Relaxed structures from a DFT study of Nb on Ru's site at the basal ⟨a⟩ edge dislocation in Ru (P63/mmc)

They can include metastable forms and reference structures, such as a clean host or a free molecule. Learned potentials proposed many of the starting structures, and made any amorphous part.

The defect in the dipole's cell (NbRu743), relaxed in PBEsol with the first 500 atoms held:
744
Lattice="41.8698 0 0 0.0729 25.5336 2.3305 0 0 9.3219" pbc="T T T"
Ru 9.901 5.577 0.554
Ru 15.733 1.311 0.733
Ru 7.262 1.406 0.698
Ru 10.095 1.443 0.69
Ru 12.938 1.419 0.696
Ru 16.022 5.474 0.738
Ru 13.245 5.621 0.669
Ru 26.88 0.746 0.822
Ru 29.653 0.678 0.839
Ru 24.102 0.865 0.804
Ru 21.319 1.009 0.784
Ru 18.534 1.159 0.763
Ru 26.981 4.971 0.786
Ru 24.264 5.072 0.781
Ru 21.541 5.201 0.775
Ru 18.815 5.339 0.767
Ru 8.628 3.496 1.405
Ru 11.547 3.532 1.365
Ru 31.076 15.544 1.428
Ru 28.512 15.559 1.446
Ru 20.036 3.173 1.536
Ru 17.249 3.324 1.504
Ru 14.428 3.473 1.461
Ru 25.691 7.139 1.548
Ru 28.376 7.061 1.546
Ru 28.44 11.312 1.517
Ru 25.809 11.398 1.529
Ru 23.187 11.537 1.545
Ru 25.926 15.669 1.498
Ru 23.345 15.846 1.531
Ru 28.304 2.821 1.577
Ru 25.554 2.906 1.566
Ru 22.799 3.031 1.552
Ru 23.013 7.254 1.551
Ru 20.35 7.39 1.56
Ru 17.712 7.539 1.58
Ru 15.136 7.723 1.636
Ru 20.576 11.691 1.563
Ru 17.971 11.848 1.583
Ru 15.368 11.998 1.605
Ru 7.533 12.089 1.621
Ru 10.146 12.115 1.636
Ru 12.755 12.094 1.623
Ru 20.738 16.004 1.55
Ru 18.112 16.15 1.561
Ru 4.835 16.262 1.568
Ru 7.493 16.35 1.574
Ru 15.468 16.273 1.569
Ru 10.153 16.38 1.577
Ru 12.812 16.356 1.575
Ru 12.62 7.874 1.74
Ru 10.159 7.818 1.769
Ru 11.422 5.6 2.842
Ru 8.68 5.588 2.918
Ru 28.592 17.646 2.932
Ru 31.086 17.719 2.886
Ru 33.555 17.657 2.933
Ru 8.665 1.425 3.028
Ru 11.523 1.447 3.008
Ru 14.332 1.374 3.049
Ru 28.467 13.443 3.032
Ru 26.085 17.808 3.018
Ru 36.075 17.835 3.034
Ru 25.491 0.802 3.143
Ru 22.711 0.936 3.125
Ru 19.927 1.083 3.104
Ru 17.135 1.235 3.081
Ru 28.34 4.937 3.118
Ru 25.622 5.018 3.114
Ru 22.904 5.135 3.109
Ru 20.179 5.269 3.102
Ru 17.424 5.408 3.087
Ru 14.637 5.551 3.055
Ru 28.409 9.181 3.082
Ru 25.753 9.265 3.088
Ru 23.11 9.389 3.096
Ru 20.483 9.535 3.108
Ru 17.877 9.694 3.126
Ru 25.853 13.541 3.052
Ru 23.251 13.691 3.074
Ru 20.646 13.848 3.094
Ru 18.035 14.002 3.112
Ru 15.413 14.139 3.127
Ru 7.516 14.218 3.138
Ru 12.781 14.225 3.141
Ru 10.149 14.255 3.145
Ru 23.505 17.998 3.076
Ru 38.666 18.003 3.083
Ru 20.871 18.149 3.099
Ru 41.309 18.143 3.099
Ru 2.106 18.274 3.105
Ru 18.208 18.285 3.106
Ru 4.784 18.389 3.108
Ru 15.529 18.399 3.109
Ru 7.47 18.469 3.11
Ru 10.157 18.503 3.111
Ru 12.845 18.476 3.11
Ru 23.964 22.217 3.147
Ru 21.185 22.365 3.122
Ru 1.918 22.499 3.104
Ru 18.419 22.509 3.104
Ru 4.67 22.621 3.091
Ru 15.664 22.633 3.09
Ru 7.418 22.709 3.08
Ru 10.166 22.745 3.076
Ru 12.916 22.717 3.08
Ru 28.269 0.706 3.165
Ru 15.295 9.866 3.158
Ru 7.577 9.971 3.202
Ru 10.145 9.992 3.228
Ru 12.716 9.982 3.209
Ru 26.804 22.048 3.212
Ru 35.439 22.073 3.187
Ru 29.651 22.044 3.258
Ru 32.563 22.01 3.283
Ru 10.095 3.496 3.707
Ru 12.965 3.523 3.729
Ru 15.847 3.402 3.819
Ru 7.219 3.535 3.766
Ru 29.798 15.538 3.765
Ru 32.359 15.541 3.765
Ru 27.219 15.601 3.803
Ru 24.638 15.758 3.849
Ru 6.004 24.78 3.836
Ru 14.339 24.794 3.835
Ru 8.776 24.852 3.818
Ru 11.563 24.857 3.816
Ru 26.929 2.857 3.902
Ru 24.178 2.965 3.89
Ru 21.42 3.101 3.875
Ru 18.645 3.248 3.851
Ru 27.032 7.095 3.877
Ru 24.351 7.192 3.88
Ru 21.679 7.32 3.885
Ru 19.028 7.463 3.896
Ru 16.419 7.627 3.931
Ru 27.124 11.348 3.852
Ru 24.496 11.463 3.868
Ru 21.881 11.614 3.884
Ru 19.273 11.769 3.903
Ru 16.671 11.926 3.925
Ru 14.065 12.057 3.946
Ru 22.046 15.927 3.871
Ru 19.427 16.079 3.886
Ru 3.511 16.205 3.895
Ru 16.792 16.215 3.895
Ru 6.163 16.311 3.901
Ru 14.141 16.321 3.902
Ru 8.823 16.374 3.906
Ru 11.482 16.376 3.906
Ru 25.163 20.055 3.914
Ru 37.018 20.067 3.911
Ru 22.414 20.2 3.89
Ru 39.795 20.197 3.889
Ru 0.649 20.329 3.881
Ru 19.677 20.339 3.882
Ru 3.369 20.455 3.876
Ru 16.955 20.466 3.876
Ru 6.086 20.557 3.871
Ru 8.803 20.618 3.868
Ru 11.521 20.618 3.868
Ru 14.239 20.567 3.871
Ru 25.485 24.225 3.919
Ru 22.684 24.381 3.895
Ru 19.899 24.53 3.872
Ru 17.116 24.674 3.852
Ru 13.884 7.835 4.021
Ru 8.841 12.116 3.961
Ru 11.449 12.112 3.962
Ru 34.244 19.921 3.964
Ru 28.156 19.956 4.011
Ru 28.278 24.123 3.964
Ru 31.118 24.094 3.968
Ru 8.9 7.882 4.086
Ru 11.399 7.853 4.086
Ru 30.942 19.965 4.109
Ru 10.269 5.571 5.209
Ru 29.826 17.681 5.232
Ru 32.326 17.655 5.23
Ru 13.051 5.58 5.301
Ru 27.34 17.704 5.299
Ru 34.816 17.721 5.333
Ru 21.319 1.009 5.445
Ru 18.533 1.158 5.423
Ru 15.732 1.314 5.398
Ru 7.263 1.408 5.362
Ru 10.099 1.441 5.35
Ru 12.938 1.415 5.354
Ru 26.981 4.971 5.446
Ru 24.264 5.072 5.442
Ru 21.542 5.2 5.436
Ru 18.805 5.34 5.428
Ru 16.055 5.485 5.403
Ru 27.08 9.217 5.416
Ru 24.429 9.324 5.422
Ru 21.794 9.461 5.431
Ru 19.177 9.613 5.447
Ru 29.773 13.424 5.356
Ru 27.157 13.481 5.372
Ru 24.552 13.614 5.393
Ru 21.949 13.77 5.415
Ru 19.341 13.926 5.434
Ru 24.804 17.913 5.388
Ru 37.364 17.922 5.394
Ru 22.193 18.076 5.422
Ru 39.986 18.074 5.423
Ru 0.77 18.21 5.434
Ru 19.542 18.219 5.433
Ru 3.444 18.335 5.437
Ru 16.87 18.346 5.438
Ru 6.126 18.435 5.439
Ru 14.188 18.442 5.44
Ru 8.813 18.493 5.441
Ru 11.502 18.498 5.441
Ru 0.54 22.431 5.442
Ru 19.799 22.439 5.442
Ru 3.295 22.563 5.428
Ru 17.041 22.574 5.428
Ru 6.044 22.671 5.416
Ru 8.793 22.734 5.408
Ru 11.54 22.739 5.406
Ru 14.29 22.681 5.415
Ru 26.879 0.745 5.482
Ru 29.655 0.68 5.501
Ru 24.102 0.865 5.465
Ru 16.585 9.782 5.469
Ru 14.003 9.938 5.516
Ru 16.725 14.076 5.45
Ru 6.198 14.183 5.463
Ru 8.833 14.246 5.474
Ru 14.098 14.19 5.466
Ru 11.465 14.251 5.474
Ru 25.371 22.137 5.498
Ru 36.843 22.145 5.501
Ru 22.573 22.291 5.466
Ru 8.864 9.995 5.552
Ru 11.425 9.997 5.553
Ru 28.251 22.013 5.587
Ru 31.119 22.04 5.611
Ru 33.997 21.997 5.553
Ru 8.654 3.524 6.037
Ru 11.563 3.492 6.06
Ru 14.411 3.491 6.104
Ru 31.078 15.544 6.089
Ru 28.507 15.555 6.109
Ru 10.173 24.868 6.145
Ru 28.303 2.821 6.237
Ru 25.555 2.905 6.227
Ru 22.8 3.03 6.213
Ru 20.034 3.174 6.195
Ru 17.253 3.323 6.17
Ru 25.691 7.139 6.209
Ru 28.375 7.061 6.207
Ru 23.013 7.254 6.212
Ru 20.35 7.39 6.219
Ru 17.717 7.541 6.242
Ru 28.44 11.312 6.177
Ru 25.809 11.4 6.19
Ru 23.187 11.538 6.206
Ru 20.576 11.691 6.224
Ru 17.971 11.849 6.244
Ru 25.928 15.674 6.16
Ru 23.345 15.846 6.192
Ru 20.739 16.005 6.21
Ru 18.112 16.15 6.222
Ru 4.835 16.262 6.229
Ru 7.493 16.349 6.235
Ru 15.468 16.273 6.23
Ru 10.152 16.38 6.238
Ru 12.812 16.356 6.235
Ru 23.795 20.131 6.23
Ru 38.414 20.13 6.224
Ru 21.04 20.27 6.215
Ru 41.158 20.264 6.215
Ru 2.01 20.394 6.209
Ru 18.316 20.404 6.209
Ru 4.727 20.509 6.204
Ru 15.597 20.52 6.204
Ru 7.445 20.594 6.2
Ru 10.162 20.626 6.198
Ru 12.879 20.6 6.2
Ru 24.083 24.305 6.236
Ru 21.291 24.456 6.213
Ru 18.507 24.604 6.193
Ru 4.617 24.726 6.174
Ru 15.727 24.736 6.174
Ru 7.388 24.823 6.159
Ru 12.949 24.831 6.153
Ru 15.139 7.734 6.302
Ru 15.369 11.998 6.266
Ru 7.533 12.088 6.28
Ru 10.145 12.115 6.297
Ru 12.755 12.094 6.286
Ru 26.579 19.988 6.261
Ru 35.618 19.996 6.271
Ru 29.694 24.09 6.309
Ru 32.552 24.109 6.29
Ru 26.886 24.164 6.268
Ru 10.139 7.82 6.431
Ru 12.633 7.89 6.387
Ru 32.526 19.946 6.404
Ru 29.79 19.934 6.478
Ru 8.727 5.606 7.514
Ru 31.066 17.72 7.548
Ru 11.46 5.591 7.553
Ru 33.562 17.645 7.607
Ru 28.604 17.662 7.579
Ru 17.135 1.237 7.741
Ru 8.673 1.441 7.674
Ru 11.529 1.432 7.689
Ru 14.325 1.382 7.705
Ru 14.614 5.551 7.693
Ru 28.409 9.181 7.743
Ru 25.753 9.266 7.749
Ru 28.466 13.443 7.695
Ru 25.854 13.541 7.713
Ru 23.251 13.691 7.735
Ru 26.087 17.817 7.684
Ru 36.074 17.832 7.694
Ru 23.509 18.001 7.739
Ru 38.669 18.001 7.742
Ru 7.418 22.709 7.742
Ru 10.167 22.744 7.737
Ru 12.915 22.716 7.74
Ru 28.265 0.705 7.822
Ru 25.493 0.8 7.807
Ru 22.712 0.935 7.785
Ru 19.926 1.083 7.765
Ru 28.34 4.937 7.779
Ru 25.622 5.018 7.775
Ru 22.904 5.135 7.77
Ru 20.178 5.269 7.763
Ru 17.427 5.41 7.752
Ru 23.109 9.389 7.757
Ru 20.483 9.535 7.768
Ru 17.878 9.694 7.788
Ru 15.296 9.871 7.82
Ru 20.646 13.849 7.755
Ru 18.035 14.002 7.772
Ru 15.413 14.14 7.789
Ru 7.516 14.219 7.8
Ru 12.781 14.225 7.801
Ru 10.149 14.255 7.806
Ru 20.871 18.149 7.758
Ru 41.309 18.143 7.761
Ru 2.105 18.275 7.767
Ru 18.207 18.285 7.767
Ru 4.785 18.389 7.769
Ru 15.53 18.399 7.77
Ru 7.469 18.47 7.771
Ru 10.158 18.503 7.772
Ru 12.845 18.476 7.771
Ru 23.968 22.215 7.813
Ru 21.182 22.366 7.782
Ru 1.919 22.499 7.765
Ru 18.419 22.508 7.765
Ru 4.671 22.622 7.751
Ru 15.664 22.633 7.752
Ru 7.572 9.978 7.861
Ru 10.147 9.992 7.889
Ru 12.711 9.979 7.872
Ru 32.588 22.04 7.914
Ru 26.789 22.065 7.855
Ru 35.429 22.061 7.863
Ru 29.669 22.006 7.952
Ru 7.233 3.523 8.403
Ru 10.09 3.501 8.373
Ru 12.978 3.547 8.415
Ru 29.799 15.545 8.422
Ru 32.359 15.534 8.429
Ru 21.419 3.101 8.536
Ru 18.647 3.249 8.515
Ru 15.836 3.402 8.469
Ru 27.032 7.094 8.539
Ru 24.351 7.193 8.541
Ru 21.679 7.32 8.545
Ru 27.124 11.346 8.514
Ru 24.496 11.464 8.529
Ru 21.881 11.613 8.545
Ru 27.218 15.601 8.463
Ru 24.641 15.761 8.508
Ru 22.045 15.927 8.533
Ru 19.428 16.078 8.547
Ru 39.789 20.197 8.549
Ru 0.649 20.33 8.542
Ru 19.678 20.338 8.543
Ru 3.37 20.455 8.537
Ru 16.956 20.466 8.537
Ru 6.086 20.557 8.532
Ru 8.803 20.615 8.529
Ru 11.521 20.622 8.529
Ru 14.238 20.566 8.532
Ru 19.899 24.531 8.533
Ru 17.116 24.675 8.513
Ru 6.003 24.781 8.498
Ru 8.778 24.85 8.479
Ru 14.338 24.793 8.495
Ru 11.565 24.858 8.479
Ru 26.929 2.857 8.563
Ru 24.178 2.964 8.551
Ru 19.03 7.463 8.559
Ru 16.42 7.631 8.595
Ru 19.273 11.769 8.564
Ru 16.671 11.928 8.587
Ru 8.841 12.112 8.62
Ru 11.449 12.118 8.625
Ru 14.064 12.053 8.607
Ru 3.511 16.204 8.556
Ru 16.792 16.216 8.557
Ru 6.163 16.312 8.562
Ru 14.141 16.32 8.564
Ru 8.823 16.373 8.567
Ru 11.483 16.377 8.567
Ru 27.972 19.916 8.646
Ru 34.109 19.956 8.64
Ru 25.195 20.064 8.578
Ru 37.046 20.061 8.569
Ru 22.405 20.2 8.551
Ru 28.279 24.119 8.621
Ru 31.122 24.092 8.628
Ru 25.484 24.228 8.584
Ru 22.684 24.38 8.554
Ru 13.888 7.837 8.66
Ru 8.905 7.877 8.739
Ru 11.405 7.865 8.753
Ru 31.312 19.96 8.766
Ru 29.821 17.669 9.887
Ru 32.321 17.66 9.899
Ru 29.773 13.418 10.015
Ru 27.158 13.485 10.033
Ru 27.336 17.702 9.981
Ru 34.813 17.72 9.978
Ru 24.803 17.91 10.046
Ru 27.08 9.218 10.076
Ru 24.429 9.323 10.083
Ru 21.794 9.461 10.093
Ru 19.177 9.613 10.107
Ru 16.581 9.779 10.133
Ru 24.551 13.611 10.053
Ru 21.949 13.771 10.076
Ru 19.341 13.926 10.095
Ru 16.725 14.075 10.112
Ru 6.198 14.181 10.124
Ru 8.833 14.248 10.134
Ru 11.465 14.249 10.136
Ru 14.098 14.192 10.126
Ru 37.364 17.924 10.055
Ru 22.192 18.076 10.081
Ru 39.985 18.074 10.086
Ru 0.77 18.21 10.094
Ru 19.542 18.219 10.095
Ru 3.444 18.335 10.098
Ru 16.87 18.346 10.099
Ru 6.126 18.434 10.101
Ru 14.188 18.444 10.101
Ru 8.813 18.495 10.102
Ru 11.502 18.497 10.102
Ru 22.571 22.291 10.124
Ru 0.54 22.431 10.102
Ru 19.8 22.439 10.104
Ru 3.295 22.563 10.089
Ru 17.041 22.575 10.089
Ru 6.044 22.671 10.077
Ru 8.793 22.735 10.068
Ru 11.541 22.739 10.069
Ru 14.289 22.68 10.076
Ru 14.004 9.938 10.177
Ru 8.863 10.001 10.21
Ru 11.424 9.991 10.218
Ru 28.238 21.991 10.223
Ru 33.982 22.011 10.238
Ru 25.381 22.137 10.17
Ru 36.852 22.145 10.153
Ru 31.124 22.035 10.268
Ru 4.617 24.724 10.837
Ru 15.725 24.739 10.833
Ru 7.392 24.823 10.816
Ru 12.953 24.833 10.817
Ru 10.167 24.869 10.807
Ru 26.602 19.988 10.945
Ru 35.639 19.993 10.914
Ru 23.791 20.129 10.887
Ru 38.411 20.131 10.888
Ru 21.041 20.27 10.877
Ru 41.159 20.264 10.876
Ru 2.01 20.394 10.87
Ru 18.316 20.404 10.87
Ru 4.728 20.509 10.865
Ru 15.597 20.52 10.865
Ru 7.445 20.593 10.861
Ru 10.162 20.626 10.859
Ru 12.88 20.6 10.861
Ru 26.892 24.157 10.934
Ru 24.082 24.303 10.898
Ru 21.292 24.456 10.874
Ru 18.506 24.604 10.854
Ru 29.687 24.105 10.951
Ru 32.544 24.093 10.967
Ru 29.75 19.946 11.086
Ru 32.478 19.928 11.131
Ru 4.474 1.297 0.74
Ru 4.179 5.47 0.748
Ru 7.106 5.578 0.68
Ru 32.438 0.683 0.838
Ru 35.212 0.748 0.819
Ru 37.987 0.862 0.804
Ru 40.77 1.002 0.785
Ru 1.68 1.146 0.763
Ru 29.697 4.914 0.788
Ru 32.412 4.918 0.788
Ru 35.128 4.973 0.783
Ru 37.845 5.068 0.782
Ru 40.576 5.193 0.776
Ru 1.437 5.332 0.765
Ru 0.198 3.164 1.536
Ru 2.967 3.309 1.513
Ru 5.791 3.47 1.456
Ru 31.06 7.032 1.545
Ru 33.743 7.064 1.545
Ru 36.426 7.141 1.549
Ru 39.115 7.255 1.548
Ru 31.071 11.281 1.511
Ru 33.704 11.316 1.517
Ru 36.336 11.408 1.529
Ru 38.963 11.545 1.544
Ru 33.65 15.556 1.456
Ru 36.23 15.686 1.505
Ru 38.817 15.853 1.534
Ru 41.43 16 1.55
Ru 31.049 2.79 1.58
Ru 33.798 2.823 1.575
Ru 36.543 2.904 1.565
Ru 39.3 3.028 1.551
Ru 41.79 7.386 1.557
Ru 2.561 7.529 1.574
Ru 5.153 7.698 1.622
Ru 41.58 11.69 1.56
Ru 2.318 11.837 1.58
Ru 4.921 11.985 1.602
Ru 2.191 16.14 1.561
Ru 7.664 7.889 1.708
Ru 5.603 5.535 3.046
Ru 31.077 13.42 3.021
Ru 33.688 13.447 3.037
Ru 36.597 0.799 3.143
Ru 39.378 0.932 3.123
Ru 0.291 1.073 3.104
Ru 3.074 1.221 3.083
Ru 5.878 1.365 3.05
Ru 31.055 4.909 3.118
Ru 33.773 4.938 3.116
Ru 36.487 5.014 3.113
Ru 39.209 5.137 3.113
Ru 0.068 5.259 3.102
Ru 2.807 5.399 3.093
Ru 31.067 9.157 3.078
Ru 33.727 9.186 3.082
Ru 36.382 9.275 3.087
Ru 39.031 9.388 3.099
Ru 41.665 9.537 3.105
Ru 2.406 9.682 3.122
Ru 4.993 9.85 3.15
Ru 36.3 13.553 3.052
Ru 38.906 13.694 3.078
Ru 41.516 13.848 3.093
Ru 2.26 13.992 3.11
Ru 4.884 14.128 3.126
Ru 38.25 22.216 3.148
Ru 41.03 22.36 3.119
Ru 31.044 0.667 3.172
Ru 33.828 0.708 3.159
Ru 4.377 3.385 3.817
Ru 29.756 11.286 3.843
Ru 32.388 11.29 3.843
Ru 34.941 15.61 3.811
Ru 29.677 2.797 3.911
Ru 32.424 2.798 3.909
Ru 35.171 2.857 3.901
Ru 37.927 2.954 3.88
Ru 40.676 3.086 3.866
Ru 1.579 3.236 3.857
Ru 29.718 7.038 3.876
Ru 32.402 7.04 3.875
Ru 35.093 7.097 3.874
Ru 37.766 7.195 3.852
Ru 40.46 7.319 3.857
Ru 1.237 7.456 3.891
Ru 3.863 7.609 3.921
Ru 35.022 11.354 3.853
Ru 37.654 11.482 3.859
Ru 40.271 11.624 3.876
Ru 1.014 11.765 3.9
Ru 3.619 11.914 3.922
Ru 6.226 12.044 3.942
Ru 37.52 15.773 3.851
Ru 40.12 15.928 3.873
Ru 0.873 16.073 3.886
Ru 36.745 24.233 3.919
Ru 39.541 24.376 3.892
Ru 0.452 24.522 3.873
Ru 3.23 24.661 3.855
Ru 6.409 7.81 3.982
Ru 33.953 24.123 3.957
Ru 40.769 1.006 5.445
Ru 1.683 1.145 5.425
Ru 4.474 1.294 5.398
Ru 29.698 4.918 5.45
Ru 32.41 4.915 5.447
Ru 35.126 4.969 5.445
Ru 37.831 5.048 5.431
Ru 40.592 5.174 5.427
Ru 1.433 5.328 5.427
Ru 4.21 5.464 5.406
Ru 6.977 5.612 5.356
Ru 29.737 9.161 5.411
Ru 32.393 9.161 5.41
Ru 35.052 9.226 5.413
Ru 37.695 9.353 5.412
Ru 40.364 9.489 5.42
Ru 1.108 9.608 5.442
Ru 32.379 13.419 5.356
Ru 34.994 13.494 5.374
Ru 37.604 13.619 5.396
Ru 40.21 13.772 5.416
Ru 0.953 13.921 5.433
Ru 3.571 14.063 5.449
Ru 32.44 0.68 5.499
Ru 35.209 0.747 5.48
Ru 37.989 0.866 5.463
Ru 3.708 9.762 5.464
Ru 6.282 9.925 5.505
Ru 39.644 22.289 5.46
Ru 5.782 3.459 6.131
Ru 33.645 15.563 6.115
Ru 31.051 2.79 6.241
Ru 33.794 2.821 6.238
Ru 36.539 2.896 6.232
Ru 39.3 3.039 6.213
Ru 0.201 3.157 6.204
Ru 2.975 3.311 6.17
Ru 31.064 7.032 6.206
Ru 33.739 7.064 6.203
Ru 36.405 7.14 6.213
Nb 39.114 7.252 6.21
Ru 41.812 7.386 6.224
Ru 2.569 7.526 6.231
Ru 31.071 11.281 6.172
Ru 33.702 11.318 6.178
Ru 36.332 11.416 6.196
Ru 38.963 11.529 6.204
Ru 41.583 11.697 6.226
Ru 2.32 11.839 6.241
Ru 36.231 15.684 6.167
Ru 38.818 15.845 6.194
Ru 41.43 16.001 6.212
Ru 2.19 16.14 6.222
Ru 38.147 24.305 6.234
Ru 40.93 24.45 6.213
Ru 1.842 24.591 6.195
Ru 5.149 7.697 6.28
Ru 4.921 11.984 6.263
Ru 35.34 24.163 6.268
Ru 7.672 7.877 6.383
Ru 3.076 1.221 7.744
Ru 5.873 1.362 7.714
Ru 5.582 5.539 7.725
Ru 31.067 9.157 7.739
Ru 33.726 9.184 7.742
Ru 36.389 9.268 7.745
Ru 31.075 13.42 7.682
Ru 33.687 13.446 7.696
Ru 36.301 13.548 7.715
Ru 38.906 13.695 7.736
Ru 31.05 0.666 7.832
Ru 33.823 0.709 7.824
Ru 36.6 0.804 7.802
Ru 39.379 0.935 7.785
Ru 0.289 1.075 7.765
Ru 31.056 4.909 7.779
Ru 33.772 4.939 7.778
Ru 36.495 5.023 7.771
Ru 39.211 5.11 7.789
Ru 0.059 5.268 7.761
Ru 2.812 5.399 7.752
Ru 39.03 9.418 7.773
Ru 41.659 9.527 7.764
Ru 2.407 9.682 7.782
Ru 4.993 9.847 7.811
Ru 41.514 13.843 7.756
Ru 2.26 13.991 7.772
Ru 4.883 14.127 7.786
Ru 38.255 22.219 7.805
Ru 41.027 22.36 7.782
Ru 40.692 3.087 8.537
Ru 1.579 3.239 8.515
Ru 4.37 3.386 8.486
Ru 29.718 7.039 8.537
Ru 32.403 7.039 8.538
Ru 35.092 7.099 8.539
Ru 29.756 11.288 8.504
Ru 32.387 11.287 8.504
Ru 35.022 11.352 8.514
Ru 37.646 11.481 8.53
Ru 40.278 11.625 8.545
Ru 34.939 15.61 8.472
Ru 37.521 15.77 8.513
Ru 40.121 15.928 8.534
Ru 0.873 16.071 8.547
Ru 0.451 24.521 8.534
Ru 3.231 24.662 8.516
Ru 29.677 2.797 8.57
Ru 32.423 2.799 8.571
Ru 35.173 2.86 8.562
Ru 37.912 2.955 8.551
Ru 37.755 7.194 8.558
Ru 40.471 7.321 8.563
Ru 1.24 7.456 8.554
Ru 3.863 7.606 8.583
Ru 1.015 11.761 8.561
Ru 3.619 11.912 8.581
Ru 6.225 12.047 8.604
Ru 33.954 24.126 8.621
Ru 36.745 24.23 8.578
Ru 39.541 24.385 8.555
Ru 6.413 7.811 8.659
Ru 32.38 13.423 10.018
Ru 34.997 13.487 10.035
Ru 29.737 9.16 10.071
Ru 32.395 9.162 10.071
Ru 35.053 9.222 10.074
Ru 37.708 9.332 10.084
Ru 40.351 9.466 10.093
Ru 1.107 9.606 10.102
Ru 3.704 9.763 10.125
Ru 37.603 13.624 10.058
Ru 40.21 13.774 10.079
Ru 0.952 13.919 10.094
Ru 3.57 14.063 10.109
Ru 39.642 22.289 10.123
Ru 6.284 9.924 10.166
Ru 35.344 24.167 10.926
Ru 38.144 24.306 10.895
Ru 40.933 24.45 10.874
Ru 1.842 24.592 10.855
